Relaxed point defects in MgZr2N (R-3m)

Each is one defect in a periodic cell, named by the atoms that it adds and removes. Nearby atoms may have rearranged, and its site needn't be the most stable one. Unless it was free, the lattice is the bulk crystal's, which may come from another functional.

One interstitial O atom (Mg16N16OZr32), relaxed in PBEsol with the lattice free:
65
Lattice="-6.5264 -3.768 -7.7008 0 -7.5361 7.7008 -6.5264 3.768 7.7008" pbc="T T T"
Zr -6.524 -5.652 -5.202
Zr -8.153 -2.812 -5.106
Zr -4.894 -2.812 -5.106
Zr -6.524 -3.808 -2.697
O -6.524 -5.652 -1.639
Mg -8.178 -2.819 -0.027
Mg -4.869 -2.819 -0.027
Mg -6.524 -0.003 0.001
Mg -6.524 -5.652 0.255
Zr -9.777 -7.53 2.605
Zr -6.524 -7.544 2.619
Zr -3.271 -7.53 2.605
Zr -11.405 -4.716 2.595
Zr -8.162 -4.706 2.619
Zr -4.885 -4.706 2.619
Zr -1.642 -4.716 2.595
Zr -9.776 -1.893 2.595
Zr -6.524 -1.896 2.605
Zr -3.272 -1.893 2.595
Zr -8.153 0.943 2.623
Zr -4.894 0.943 2.623
N -6.524 -9.412 3.812
N -8.149 -6.59 3.849
N -4.899 -6.59 3.849
N -9.78 -3.773 3.813
N -6.524 -3.776 3.849
N -3.268 -3.772 3.813
N -8.15 -0.955 3.818
N -4.897 -0.955 3.818
N -11.426 -0.946 3.782
N -1.622 -0.946 3.782
Zr -11.453 -2.806 5.004
Zr -1.594 -2.806 5.004
Zr -9.774 0.007 5
Zr -6.524 -0.005 5.046
Zr -3.273 0.007 5
Zr -8.143 -8.484 5.056
Zr -4.904 -8.484 5.056
Zr -6.524 -5.652 5.081
Zr -9.786 -5.639 5.056
Zr -3.262 -5.639 5.056
Zr -8.167 -2.834 5.056
Zr -4.881 -2.834 5.056
Mg -8.168 0.935 7.644
Mg -4.88 0.935 7.644
Mg -9.779 -7.532 7.686
Mg -3.269 -7.532 7.686
Mg -11.423 -4.734 7.674
Mg -8.158 -4.709 7.702
Mg -4.889 -4.709 7.702
Mg -1.624 -4.734 7.674
Mg -9.769 -1.868 7.674
Mg -6.524 -1.894 7.686
Mg -3.279 -1.868 7.674
Zr -6.524 -3.77 10.323
N -6.524 -5.652 11.537
N -9.795 -5.641 11.519
N -3.252 -5.641 11.519
N -8.169 -2.824 11.519
N -4.879 -2.824 11.519
N -6.524 0.008 11.483
Zr -8.16 -4.708 12.747
Zr -4.888 -4.708 12.747
Zr -6.524 -1.899 12.701
Mg -6.524 -3.754 15.344
